Relaxed structures from a DFT study of SiH2OC(CF3)(CHC(CF3)(O)) adsorbed on Rh(211)

They can include metastable forms and reference structures, such as a clean host or a free molecule. Learned potentials proposed many of the starting structures, and made any amorphous part.

A slab (C5F6H3O2Rh120Si), relaxed in rev-vdW-DF2 with the first 60 atoms held:
137
Lattice="13.4753 0 0 -2.6951 13.2031 0 0 0 25" pbc="T T F"
Rh 6.738 0 6
Rh -0.27 1.32 6
Rh 6.199 2.641 6
Rh -0.808 3.961 6
Rh 5.66 5.281 6
Rh -1.347 6.601 6
Rh 5.121 7.922 6
Rh -1.887 9.242 6
Rh 4.582 10.562 6
Rh -2.426 11.883 6
Rh 2.156 0.44 6.778
Rh 8.624 1.76 6.778
Rh 1.617 3.081 6.778
Rh 8.085 4.401 6.778
Rh 1.078 5.721 6.778
Rh 7.546 7.042 6.778
Rh 0.539 8.362 6.778
Rh 7.007 9.682 6.778
Rh 0 11.002 6.778
Rh 6.468 12.323 6.778
Rh 11.05 0.88 7.556
Rh 4.043 2.2 7.556
Rh 10.511 3.521 7.556
Rh 3.504 4.841 7.556
Rh 9.972 6.161 7.556
Rh 2.965 7.482 7.556
Rh 9.433 8.802 7.556
Rh 2.426 10.122 7.556
Rh 8.894 11.443 7.556
Rh 1.887 12.763 7.556
Rh 0 0 8.334
Rh 6.468 1.32 8.334
Rh -0.539 2.641 8.334
Rh 5.929 3.961 8.334
Rh -1.078 5.281 8.334
Rh 5.39 6.601 8.334
Rh -1.617 7.922 8.334
Rh 4.851 9.242 8.334
Rh -2.156 10.562 8.334
Rh 4.312 11.883 8.334
Rh 8.894 0.44 9.112
Rh 1.887 1.76 9.112
Rh 8.355 3.081 9.112
Rh 1.347 4.401 9.112
Rh 7.816 5.721 9.112
Rh 0.808 7.042 9.112
Rh 7.277 8.362 9.112
Rh 0.27 9.682 9.112
Rh 6.738 11.002 9.112
Rh -0.269 12.323 9.112
Rh 4.312 0.88 9.89
Rh 10.78 2.2 9.89
Rh 3.773 3.521 9.89
Rh 10.241 4.841 9.89
Rh 3.234 6.161 9.89
Rh 9.702 7.482 9.89
Rh 2.695 8.802 9.89
Rh 9.163 10.122 9.89
Rh 2.156 11.443 9.89
Rh 8.624 12.763 9.89
Rh 13.193 1.319 10.649
Rh 12.658 3.952 10.63
Rh 12.112 6.625 10.618
Rh 5.109 7.918 10.648
Rh 4.574 10.559 10.643
Rh 6.176 2.638 10.651
Rh 5.642 5.279 10.653
Rh 11.577 9.243 10.651
Rh 11.038 11.874 10.658
Rh 4.022 13.198 10.652
Rh 2.132 0.429 11.395
Rh 8.593 1.758 11.403
Rh 1.582 3.093 11.416
Rh 8.051 4.388 11.405
Rh 1.055 5.739 11.428
Rh 7.519 7.027 11.398
Rh 6.986 9.673 11.394
Rh -0.022 10.968 11.438
Rh 6.439 12.318 11.395
Rh 0.511 8.35 11.452
Rh 11.047 0.881 12.175
Rh 4.039 2.197 12.175
Rh 10.5 3.512 12.184
Rh 3.461 4.847 12.196
Rh 9.964 6.156 12.181
Rh 2.968 7.501 12.207
Rh 9.427 8.798 12.178
Rh 2.424 10.117 12.164
Rh 8.893 11.441 12.178
Rh 1.895 12.741 12.198
Rh 12.369 5.306 12.889
Rh 13.471 0.003 13.028
Rh 6.469 1.319 13.027
Rh 12.927 2.611 13.009
Rh 5.925 3.966 13.044
Rh 5.385 6.607 13.031
Rh 11.829 7.934 12.996
Rh 4.873 9.245 13.023
Rh 11.302 10.572 13.036
Rh 4.321 11.882 13.028
Rh 8.886 0.431 13.691
Rh 1.874 1.754 13.69
Rh 8.324 3.073 13.74
Rh 7.812 5.718 13.698
Rh 7.273 8.351 13.697
Rh 6.732 10.999 13.691
Rh -0.291 12.342 13.674
Rh 1.254 4.37 13.885
Rh 0.842 7.051 13.886
Rh 0.16 9.666 13.908
Rh 4.264 0.881 14.406
Rh 3.72 3.49 14.416
Rh 3.259 6.11 14.419
Rh 9.65 7.47 14.424
Rh 2.718 8.852 14.411
Rh 9.102 10.105 14.42
Rh 2.134 11.454 14.436
Rh 8.574 12.744 14.415
Rh 10.757 2.141 14.452
Rh 10.304 4.846 14.492
Si -0.851 5.118 15.128
H 9.548 3.332 15.177
H 0.565 4.089 15.407
C -0.144 8.64 15.848
C 0.399 7.257 15.935
C 0.533 9.897 16.028
H -1.22 8.671 16.055
O 1.88 10.069 16.063
O -0.655 6.342 16.26
F -1.537 10.968 16.633
F 0.283 12.16 16.839
F 2.652 7.601 16.872
C -0.215 10.905 16.918
C 1.439 7.003 17.056
F 1.694 5.682 17.203
F 0.96 7.457 18.235
F -0.096 10.515 18.211

A slab (C5F6H3O2Rh120Si), relaxed in rev-vdW-DF2 with the first 60 atoms held:
137
Lattice="13.4753 0 0 -2.6951 13.2031 0 0 0 25" pbc="T T F"
Rh 6.738 0 6
Rh -0.27 1.32 6
Rh 6.199 2.641 6
Rh -0.808 3.961 6
Rh 5.66 5.281 6
Rh -1.347 6.601 6
Rh 5.121 7.922 6
Rh -1.887 9.242 6
Rh 4.582 10.562 6
Rh -2.426 11.883 6
Rh 2.156 0.44 6.778
Rh 8.624 1.76 6.778
Rh 1.617 3.081 6.778
Rh 8.085 4.401 6.778
Rh 1.078 5.721 6.778
Rh 7.546 7.042 6.778
Rh 0.539 8.362 6.778
Rh 7.007 9.682 6.778
Rh 0 11.002 6.778
Rh 6.468 12.323 6.778
Rh 11.05 0.88 7.556
Rh 4.043 2.2 7.556
Rh 10.511 3.521 7.556
Rh 3.504 4.841 7.556
Rh 9.972 6.161 7.556
Rh 2.965 7.482 7.556
Rh 9.433 8.802 7.556
Rh 2.426 10.122 7.556
Rh 8.894 11.443 7.556
Rh 1.887 12.763 7.556
Rh 0 0 8.334
Rh 6.468 1.32 8.334
Rh -0.539 2.641 8.334
Rh 5.929 3.961 8.334
Rh -1.078 5.281 8.334
Rh 5.39 6.601 8.334
Rh -1.617 7.922 8.334
Rh 4.851 9.242 8.334
Rh -2.156 10.562 8.334
Rh 4.312 11.883 8.334
Rh 8.894 0.44 9.112
Rh 1.887 1.76 9.112
Rh 8.355 3.081 9.112
Rh 1.347 4.401 9.112
Rh 7.816 5.721 9.112
Rh 0.808 7.042 9.112
Rh 7.277 8.362 9.112
Rh 0.27 9.682 9.112
Rh 6.738 11.002 9.112
Rh -0.269 12.323 9.112
Rh 4.312 0.88 9.89
Rh 10.78 2.2 9.89
Rh 3.773 3.521 9.89
Rh 10.241 4.841 9.89
Rh 3.234 6.161 9.89
Rh 9.702 7.482 9.89
Rh 2.695 8.802 9.89
Rh 9.163 10.122 9.89
Rh 2.156 11.443 9.89
Rh 8.624 12.763 9.89
Rh 6.724 0.009 10.642
Rh 13.192 1.319 10.647
Rh 12.658 3.959 10.644
Rh 5.104 7.915 10.648
Rh 4.569 10.556 10.636
Rh 11.035 11.882 10.642
Rh 6.186 2.637 10.653
Rh 5.645 5.271 10.658
Rh 12.106 6.598 10.653
Rh 11.565 9.238 10.652
Rh 2.128 0.432 11.395
Rh 8.593 1.749 11.442
Rh 1.595 3.074 11.393
Rh 8.061 4.365 11.44
Rh 1.047 5.717 11.396
Rh 7.518 7.026 11.393
Rh 0.508 8.36 11.396
Rh 6.97 9.685 11.404
Rh -0.035 10.997 11.4
Rh 6.442 12.333 11.441
Rh 11.054 0.902 12.204
Rh 4.037 2.198 12.175
Rh 10.508 3.517 12.164
Rh 3.501 4.841 12.181
Rh 9.979 6.138 12.2
Rh 2.962 7.486 12.179
Rh 9.428 8.794 12.174
Rh 2.414 10.123 12.174
Rh 8.883 11.454 12.172
Rh 1.883 12.759 12.198
Rh 13.472 0.008 13.028
Rh 6.436 1.328 12.994
Rh -0.524 2.651 13.02
Rh 5.909 3.97 13.036
Rh -1.071 5.286 13.031
Rh 5.382 6.609 13.029
Rh -1.617 7.921 13.03
Rh 4.848 9.224 13.028
Rh 11.315 10.566 13.04
Rh 4.297 11.893 12.967
Rh 1.868 1.755 13.692
Rh 1.338 4.402 13.691
Rh 7.791 5.742 13.678
Rh 0.803 7.049 13.697
Rh 7.261 8.362 13.694
Rh 0.26 9.682 13.7
Rh -0.305 12.32 13.699
Rh 8.938 0.438 13.85
Rh 6.684 10.987 13.789
Rh 8.238 3.056 13.896
Rh 4.226 0.879 14.45
Rh 10.798 2.248 14.41
Rh 3.708 3.504 14.417
Rh 10.204 4.844 14.441
Rh 3.177 6.146 14.417
Rh 9.649 7.481 14.407
Rh 2.654 8.788 14.422
Rh 9.102 10.095 14.404
Rh 8.645 12.704 14.409
Rh 2.162 11.425 14.464
Si 4.579 11.444 15.228
H 2.024 12.783 15.546
C 7.925 1.959 15.823
C 8.469 0.577 15.893
H 6.846 1.978 16.013
C 8.585 3.227 16.012
O 9.93 3.424 16.055
H 4.594 10.32 16.228
O 4.768 12.841 16.176
F 6.494 4.242 16.64
F 8.281 5.486 16.811
F 10.715 0.962 16.856
C 7.821 4.218 16.906
C 9.523 0.312 17.002
F 7.131 12.196 17.081
F 9.027 0.687 18.201
F 7.97 3.841 18.2

A slab (C5F6H3O2Rh120Si), relaxed in rev-vdW-DF2 with the first 60 atoms held:
137
Lattice="13.4753 0 0 -2.6951 13.2031 0 0 0 25" pbc="T T F"
Rh 6.738 0 6
Rh -0.27 1.32 6
Rh 6.199 2.641 6
Rh -0.808 3.961 6
Rh 5.66 5.281 6
Rh -1.347 6.601 6
Rh 5.121 7.922 6
Rh -1.887 9.242 6
Rh 4.582 10.562 6
Rh -2.426 11.883 6
Rh 2.156 0.44 6.778
Rh 8.624 1.76 6.778
Rh 1.617 3.081 6.778
Rh 8.085 4.401 6.778
Rh 1.078 5.721 6.778
Rh 7.546 7.042 6.778
Rh 0.539 8.362 6.778
Rh 7.007 9.682 6.778
Rh 0 11.002 6.778
Rh 6.468 12.323 6.778
Rh 11.05 0.88 7.556
Rh 4.043 2.2 7.556
Rh 10.511 3.521 7.556
Rh 3.504 4.841 7.556
Rh 9.972 6.161 7.556
Rh 2.965 7.482 7.556
Rh 9.433 8.802 7.556
Rh 2.426 10.122 7.556
Rh 8.894 11.443 7.556
Rh 1.887 12.763 7.556
Rh 0 0 8.334
Rh 6.468 1.32 8.334
Rh -0.539 2.641 8.334
Rh 5.929 3.961 8.334
Rh -1.078 5.281 8.334
Rh 5.39 6.601 8.334
Rh -1.617 7.922 8.334
Rh 4.851 9.242 8.334
Rh -2.156 10.562 8.334
Rh 4.312 11.883 8.334
Rh 8.894 0.44 9.112
Rh 1.887 1.76 9.112
Rh 8.355 3.081 9.112
Rh 1.347 4.401 9.112
Rh 7.816 5.721 9.112
Rh 0.808 7.042 9.112
Rh 7.277 8.362 9.112
Rh 0.27 9.682 9.112
Rh 6.738 11.002 9.112
Rh -0.269 12.323 9.112
Rh 4.312 0.88 9.89
Rh 10.78 2.2 9.89
Rh 3.773 3.521 9.89
Rh 10.241 4.841 9.89
Rh 3.234 6.161 9.89
Rh 9.702 7.482 9.89
Rh 2.695 8.802 9.89
Rh 9.163 10.122 9.89
Rh 2.156 11.443 9.89
Rh 8.624 12.763 9.89
Rh 5.103 7.915 10.649
Rh 6.721 0 10.657
Rh 13.188 1.317 10.654
Rh 6.188 2.634 10.657
Rh 12.646 3.96 10.657
Rh 5.645 5.272 10.656
Rh 12.106 6.596 10.654
Rh 11.564 9.238 10.654
Rh 4.567 10.562 10.652
Rh 11.023 11.88 10.664
Rh 2.129 0.434 11.39
Rh 8.605 1.738 11.437
Rh 1.588 3.074 11.391
Rh 8.066 4.388 11.403
Rh 1.055 5.716 11.389
Rh 7.521 7.027 11.397
Rh 0.503 8.355 11.393
Rh 6.98 9.684 11.396
Rh -0.036 10.994 11.393
Rh 6.436 12.333 11.426
Rh 11.051 0.882 12.177
Rh 4.039 2.201 12.178
Rh 10.508 3.524 12.215
Rh 3.505 4.84 12.179
Rh 9.967 6.161 12.178
Rh 2.961 7.48 12.176
Rh 9.432 8.808 12.188
Rh 2.423 10.123 12.177
Rh 8.889 11.47 12.213
Rh 1.88 12.761 12.178
Rh 0.005 0.011 13.037
Rh 6.455 1.322 13.028
Rh -0.526 2.649 13.015
Rh 5.928 3.963 13.041
Rh -1.061 5.286 13.02
Rh 5.39 6.599 13.035
Rh -1.615 7.924 13.033
Rh 4.839 9.227 13.023
Rh 11.316 10.57 13.039
Rh 4.295 11.871 13.024
Rh 1.882 1.76 13.694
Rh 1.346 4.402 13.694
Rh 7.792 5.722 13.694
Rh 0.8 7.042 13.692
Rh 7.256 8.348 13.687
Rh 0.259 9.682 13.691
Rh 6.713 10.96 13.678
Rh -0.282 12.322 13.694
Rh 8.844 0.414 13.772
Rh 8.31 3.065 13.766
Rh 4.257 0.868 14.418
Rh 10.822 2.202 14.444
Rh 3.722 3.508 14.417
Rh 3.181 6.153 14.415
Rh 9.643 7.494 14.444
Rh 2.639 8.79 14.414
Rh 9.108 10.082 14.416
Rh 2.098 11.431 14.417
Rh 10.191 4.876 14.498
Rh 8.518 12.739 14.506
H 10.254 6.228 15.568
O 8.715 0.142 15.814
Si 8.907 3.591 15.973
C 7.192 12.898 16.251
C 11.031 0.545 16.479
C 10.941 2.013 16.494
F 6.234 10.721 16.534
F -0.155 2.166 16.665
H 7.852 4.091 16.908
H 11.899 0.101 16.979
O 9.765 2.583 17.019
F 12.18 4.014 16.956
C 12.158 2.676 17.145
C 7.071 11.626 17.097
F 8.27 11.009 17.294
F 6.572 11.925 18.317
F 12.156 2.464 18.488

A slab (C5F6H3O2Rh120Si), relaxed in rev-vdW-DF2 with the first 60 atoms held:
137
Lattice="13.4753 0 0 -2.6951 13.2031 0 0 0 25" pbc="T T F"
Rh 6.738 0 6
Rh -0.27 1.32 6
Rh 6.199 2.641 6
Rh -0.808 3.961 6
Rh 5.66 5.281 6
Rh -1.347 6.601 6
Rh 5.121 7.922 6
Rh -1.887 9.242 6
Rh 4.582 10.562 6
Rh -2.426 11.883 6
Rh 2.156 0.44 6.778
Rh 8.624 1.76 6.778
Rh 1.617 3.081 6.778
Rh 8.085 4.401 6.778
Rh 1.078 5.721 6.778
Rh 7.546 7.042 6.778
Rh 0.539 8.362 6.778
Rh 7.007 9.682 6.778
Rh 0 11.002 6.778
Rh 6.468 12.323 6.778
Rh 11.05 0.88 7.556
Rh 4.043 2.2 7.556
Rh 10.511 3.521 7.556
Rh 3.504 4.841 7.556
Rh 9.972 6.161 7.556
Rh 2.965 7.482 7.556
Rh 9.433 8.802 7.556
Rh 2.426 10.122 7.556
Rh 8.894 11.443 7.556
Rh 1.887 12.763 7.556
Rh 0 0 8.334
Rh 6.468 1.32 8.334
Rh -0.539 2.641 8.334
Rh 5.929 3.961 8.334
Rh -1.078 5.281 8.334
Rh 5.39 6.601 8.334
Rh -1.617 7.922 8.334
Rh 4.851 9.242 8.334
Rh -2.156 10.562 8.334
Rh 4.312 11.883 8.334
Rh 8.894 0.44 9.112
Rh 1.887 1.76 9.112
Rh 8.355 3.081 9.112
Rh 1.347 4.401 9.112
Rh 7.816 5.721 9.112
Rh 0.808 7.042 9.112
Rh 7.277 8.362 9.112
Rh 0.27 9.682 9.112
Rh 6.738 11.002 9.112
Rh -0.269 12.323 9.112
Rh 4.312 0.88 9.89
Rh 10.78 2.2 9.89
Rh 3.773 3.521 9.89
Rh 10.241 4.841 9.89
Rh 3.234 6.161 9.89
Rh 9.702 7.482 9.89
Rh 2.695 8.802 9.89
Rh 9.163 10.122 9.89
Rh 2.156 11.443 9.89
Rh 8.624 12.763 9.89
Rh 13.186 1.314 10.626
Rh 12.639 3.987 10.624
Rh 11.573 9.227 10.65
Rh 11.033 11.866 10.627
Rh 6.717 0 10.653
Rh 6.179 2.64 10.651
Rh 5.644 5.279 10.655
Rh 12.107 6.587 10.681
Rh 5.115 7.917 10.654
Rh 4.566 10.56 10.651
Rh 2.117 0.448 11.416
Rh 8.591 1.755 11.392
Rh 1.577 3.076 11.408
Rh 8.055 4.397 11.398
Rh 1.04 5.706 11.418
Rh 7.533 7.033 11.4
Rh 0.508 8.33 11.426
Rh 6.983 9.678 11.402
Rh -0.036 10.999 11.387
Rh 6.438 12.316 11.397
Rh 11.03 0.87 12.17
Rh 4 2.201 12.203
Rh 10.504 3.522 12.172
Rh 3.495 4.831 12.176
Rh 9.99 6.142 12.214
Rh 2.984 7.482 12.166
Rh 9.433 8.795 12.191
Rh 2.424 10.122 12.166
Rh 8.896 11.454 12.198
Rh 1.881 12.768 12.168
Rh 12.922 2.671 12.914
Rh 6.451 1.317 13.034
Rh 5.91 3.968 13.037
Rh 5.37 6.597 13.05
Rh -1.612 7.928 13.033
Rh 4.87 9.247 13.032
Rh -2.154 10.558 13.027
Rh 4.319 11.882 13.039
Rh -2.686 13.167 12.974
Rh -1.038 5.276 13.285
Rh 8.871 0.427 13.683
Rh 8.283 3.083 13.676
Rh 7.798 5.712 13.703
Rh 0.827 7.129 13.72
Rh 7.26 8.354 13.699
Rh 0.254 9.71 13.686
Rh 6.753 11.028 13.702
Rh -0.268 12.304 13.69
Rh 1.392 4.366 13.792
Rh 1.793 1.724 13.944
Rh 4.263 0.838 14.419
Rh 3.779 3.478 14.435
Rh 3.19 6.195 14.429
Rh 9.633 7.471 14.425
Rh 2.689 8.876 14.408
Rh 9.113 10.099 14.423
Rh 2.118 11.445 14.407
Rh 10.588 2.158 14.452
Rh 10.225 4.732 14.5
Rh 8.722 12.791 14.539
Si 13.003 1.531 14.916
H 1.234 1.506 15.51
C -0.7 5.101 15.467
O 1.358 6.321 15.624
C 0.803 5.04 15.673
H 12.474 0.189 15.81
H -1.044 6.098 15.783
C 11.782 4.093 15.922
O 12.105 2.708 15.963
F 2.738 4.325 16.916
C 1.369 4.412 16.962
F 0.915 3.175 17.237
C 11.097 4.379 17.272
F 10.683 5.675 17.345
F 10.012 3.592 17.456
F 1.078 5.196 18.024
F 11.921 4.168 18.322
